Relaxed crystal structures

Ge2Ir4O3 (R-3m), relaxed in r2SCAN:
{"group": "R-3m", "cell": {"a": 5.4, "c": 34.776}, "sites": [["Ir", "6c", 0, 0, 0.3649], ["Ir", "18h", 0.8334, 0.1666, 0.0313], ["Ge", "6c", 0, 0, 0.4347], ["Ge", "6c", 0, 0, 0.7676], ["O", "18h", 0.5006, 0.4994, 0.123]]}

Ge2Ir4O3 (P-1), relaxed in r2SCAN:
{"group": "P-1", "cell": {"a": 5.446, "b": 5.352, "c": 10.745, "alpha": 99.46, "beta": 79.3, "gamma": 120.62}, "sites": [["Ir", "2i", 0.0642, 0.1933, 0.1071], ["Ir", "2i", 0.5609, 0.1896, 0.107], ["Ir", "2i", 0.56, 0.6936, 0.1047], ["Ir", "2i", 0.0563, 0.69, 0.0979], ["Ge", "2i", 0.1332, 0.3454, 0.3285], ["Ge", "2i", 0.5152, 0.1153, 0.3252], ["O", "2i", 0.4312, 0.7274, 0.3105], ["O", "2i", 0.2543, 0.1899, 0.4185], ["O", "2i", 0.8072, 0.3016, 0.4175]]}

Ge4Ir4O5 (P-1), relaxed in r2SCAN:
{"group": "P-1", "cell": {"a": 5.497, "b": 5.495, "c": 16.676, "alpha": 87.13, "beta": 86.31, "gamma": 120.02}, "sites": [["Ir", "2i", 0.3108, 0.6458, 0.0644], ["Ir", "2i", 0.8063, 0.6402, 0.0708], ["Ir", "2i", 0.3117, 0.1452, 0.0713], ["Ir", "2i", 0.8062, 0.145, 0.0706], ["Ge", "2i", 0.9356, 0.9416, 0.1775], ["Ge", "2i", 0.6036, 0.2752, 0.179], ["Ge", "2i", -0.1393, -0.1321, 0.3871], ["Ge", "2i", 0.5292, 0.2032, 0.3882], ["O", "2i", -0.1012, -0.107, 0.2826], ["O", "2i", 0.5749, 0.2326, 0.2835], ["O", "2i", 0.1821, 0.1056, 0.4214], ["O", "2i", 0.6031, -0.0555, 0.423], ["O", "2i", 0.7579, 0.524, 0.4243]]}

Ge2Ir2O3 (P-1), relaxed in r2SCAN:
{"group": "P-1", "cell": {"a": 5.412, "b": 5.35, "c": 16.175, "alpha": 95.82, "beta": 80.31, "gamma": 120.35}, "sites": [["Ir", "2i", 0.0517, 0.1721, 0.0708], ["Ir", "2i", 0.5418, 0.1721, 0.0881], ["Ir", "2i", 0.0609, 0.6741, 0.0679], ["Ir", "2i", 0.5506, 0.6814, 0.0637], ["Ge", "2i", 0.1341, 0.1061, 0.2056], ["Ge", "2i", 0.7934, 0.4672, 0.2054], ["Ge", "2i", 0.3898, 0.4734, 0.3844], ["Ge", "2i", 0.743, 0.1707, 0.3814], ["O", "2i", -0.0536, 0.7969, 0.2705], ["O", "2i", 0.4166, 0.3665, 0.2757], ["O", "2i", 0.8703, 0.2554, 0.2734], ["O", "2i", 0.6242, 0.4082, 0.4278], ["O", "2i", 0.0365, 0.237, 0.4283], ["O", "2i", 0.4489, 0.8246, 0.399]]}

Ge2Ir4O3 (P-1), no spin, relaxed in r2SCAN:
{"group": "P-1", "cell": {"a": 5.428, "b": 5.384, "c": 20.619, "alpha": 87.09, "beta": 89.88, "gamma": 120.14}, "sites": [["Ir", "2i", 0.2215, 0.4488, 0.1738], ["Ir", "2i", 0.7263, 0.4562, 0.1612], ["Ir", "2i", 0.2232, -0.0475, 0.1603], ["Ir", "2i", 0.7291, -0.0404, 0.1586], ["Ir", "2i", 0.0782, 0.1577, 0.0548], ["Ir", "2i", 0.5749, 0.1519, 0.0541], ["Ir", "2i", 0.0768, 0.6515, 0.054], ["Ir", "2i", 0.578, 0.6554, 0.0525], ["Ge", "2i", 0.4833, 0.3501, 0.2646], ["Ge", "2i", 0.1906, 0.7118, 0.2673], ["Ge", "2i", 0.4888, 0.6747, 0.4037], ["Ge", "2i", 0.8359, 0.3701, 0.4028], ["O", "2i", 0.3214, 0.0279, 0.3161], ["O", "2i", 0.4286, 0.6001, 0.3194], ["O", "2i", 0.8617, 0.4779, 0.3188], ["O", "2i", 0.5771, 0.4265, 0.4376], ["O", "2i", 0.7642, 0.0184, 0.4173], ["O", "2i", 0.1624, 0.5981, 0.4372]]}

Ir24Ge2O3 (P-1), relaxed in r2SCAN:
{"group": "P-1", "cell": {"a": 5.437, "b": 5.416, "c": 32.768, "alpha": 88.28, "beta": 91.58, "gamma": 120.09}, "sites": [["Ir", "2i", 0.9625, 0.7915, 0.3736], ["Ir", "2i", 0.4607, 0.7873, 0.3729], ["Ir", "2i", 0.4573, 0.2901, 0.373], ["Ir", "2i", 0.9524, 0.289, 0.3705], ["Ir", "2i", 0.2799, 0.4606, 0.3049], ["Ir", "2i", 0.777, 0.4588, 0.3058], ["Ir", "2i", 0.2814, 0.9624, 0.3056], ["Ir", "2i", 0.782, 0.9621, 0.3051], ["Ir", "2i", 0.107, 0.138, 0.237], ["Ir", "2i", 0.6058, 0.1358, 0.2373], ["Ir", "2i", 0.1077, 0.6374, 0.238], ["Ir", "2i", 0.6083, 0.637, 0.2383], ["Ir", "2i", 0.4337, 0.3119, 0.1696], ["Ir", "2i", 0.9335, 0.3116, 0.1696], ["Ir", "2i", 0.4339, 0.8125, 0.1697], ["Ir", "2i", 0.9337, 0.812, 0.1698], ["Ir", "2i", 0.2609, 0.4877, 0.1018], ["Ir", "2i", 0.7605, 0.4871, 0.1019], ["Ir", "2i", 0.2602, 0.9873, 0.1017], ["Ir", "2i", 0.7601, 0.9873, 0.1018], ["Ir", "2i", 0.0869, 0.1622, 0.0339], ["Ir", "2i", 0.5869, 0.1624, 0.0339], ["Ir", "2i", 0.0869, 0.6627, 0.0339], ["Ir", "2i", 0.5868, 0.6626, 0.034], ["Ge", "2i", 0.0887, 0.9003, 0.4448], ["Ge", "2i", 0.4658, 0.6589, 0.4435], ["O", "2i", 0.3776, 0.2799, 0.4406], ["O", "2i", 0.2321, 0.7157, 0.4727], ["O", "2i", 0.7855, 0.828, 0.473]]}

Ir23Ge3O3 (P-1), relaxed in r2SCAN:
{"group": "P-1", "cell": {"a": 5.43, "b": 5.409, "c": 33.106, "alpha": 88.15, "beta": 91.95, "gamma": 120.07}, "sites": [["Ir", "2i", 1.0125, 0.8383, 0.3705], ["Ir", "2i", 0.4738, 0.7549, 0.3702], ["Ir", "2i", 0.927, 0.2938, 0.3677], ["Ir", "2i", 0.2914, 0.4577, 0.302], ["Ir", "2i", 0.7943, 0.4646, 0.3012], ["Ir", "2i", 0.2971, 0.9614, 0.3021], ["Ir", "2i", 0.7949, 0.9643, 0.3037], ["Ir", "2i", 0.118, 0.1387, 0.2351], ["Ir", "2i", 0.6172, 0.1377, 0.2349], ["Ir", "2i", 0.1179, 0.6382, 0.2351], ["Ir", "2i", 0.6184, 0.6392, 0.2357], ["Ir", "2i", 0.4408, 0.3127, 0.168], ["Ir", "2i", 0.9421, 0.3137, 0.168], ["Ir", "2i", 0.4406, 0.8134, 0.168], ["Ir", "2i", 0.9407, 0.8123, 0.1682], ["Ir", "2i", 0.2652, 0.488, 0.1008], ["Ir", "2i", 0.7643, 0.4874, 0.1008], ["Ir", "2i", 0.2647, 0.9879, 0.1009], ["Ir", "2i", 0.7649, 0.9879, 0.1008], ["Ir", "2i", 0.0884, 0.1624, 0.0336], ["Ir", "2i", 0.5884, 0.1628, 0.0336], ["Ir", "2i", 0.0888, 0.663, 0.0337], ["Ir", "2i", 0.5883, 0.6626, 0.0336], ["Ge", "2i", 0.0907, 0.909, 0.443], ["Ge", "2i", 0.4656, 0.6618, 0.4421], ["Ge", "2i", 0.4762, 0.292, 0.3792], ["O", "2i", 0.3891, 0.2857, 0.4427], ["O", "2i", 0.2277, 0.7146, 0.4701], ["O", "2i", 0.7904, 0.8439, 0.4703]]}

GeIrO2 (P-3), relaxed in r2SCAN:
{"group": "P-3", "cell": {"a": 5.328, "c": 20.932}, "sites": [["Ir", "2d", "1/3", "2/3", 0.0516], ["Ir", "6g", 0.8338, 0.1671, 0.0518], ["Ge", "2c", 0, 0, 0.2356], ["Ge", "2d", "1/3", "2/3", 0.7638], ["Ge", "2c", 0, 0, 0.4008], ["Ge", "2d", "1/3", "2/3", 0.5984], ["O", "2c", 0, 0, 0.3183], ["O", "2d", "1/3", "2/3", 0.6812], ["O", "6g", 0.3337, 0.0609, 0.2076], ["O", "6g", 0.3328, 0.2717, 0.4294]]}

GeIrO4 (P2/m), relaxed in r2SCAN:
{"group": "P2/m", "cell": {"a": 5.28, "b": 2.907, "c": 4.636, "beta": 89.18}, "sites": [["Ir", "1a", 0, 0, 0], ["Ge", "1e", 0.5, 0.5, 0], ["O", "2n", 0.1804, 0.5, 0.2093], ["O", "2m", 0.655, 0, 0.2043]]}

GeIrO4 (P2/m), relaxed in r2SCAN:
{"group": "P2/m", "cell": {"a": 5.314, "b": 5.656, "c": 4.69, "beta": 87.86}, "sites": [["Ir", "2i", 0, 0.2283, 0], ["Ge", "1d", 0.5, 0, 0], ["Ge", "1e", 0.5, 0.5, 0], ["O", "2m", 0.1905, 0, 0.2359], ["O", "2n", 0.1661, 0.5, 0.1943], ["O", "4o", 0.6522, 0.2446, 0.2028]]}
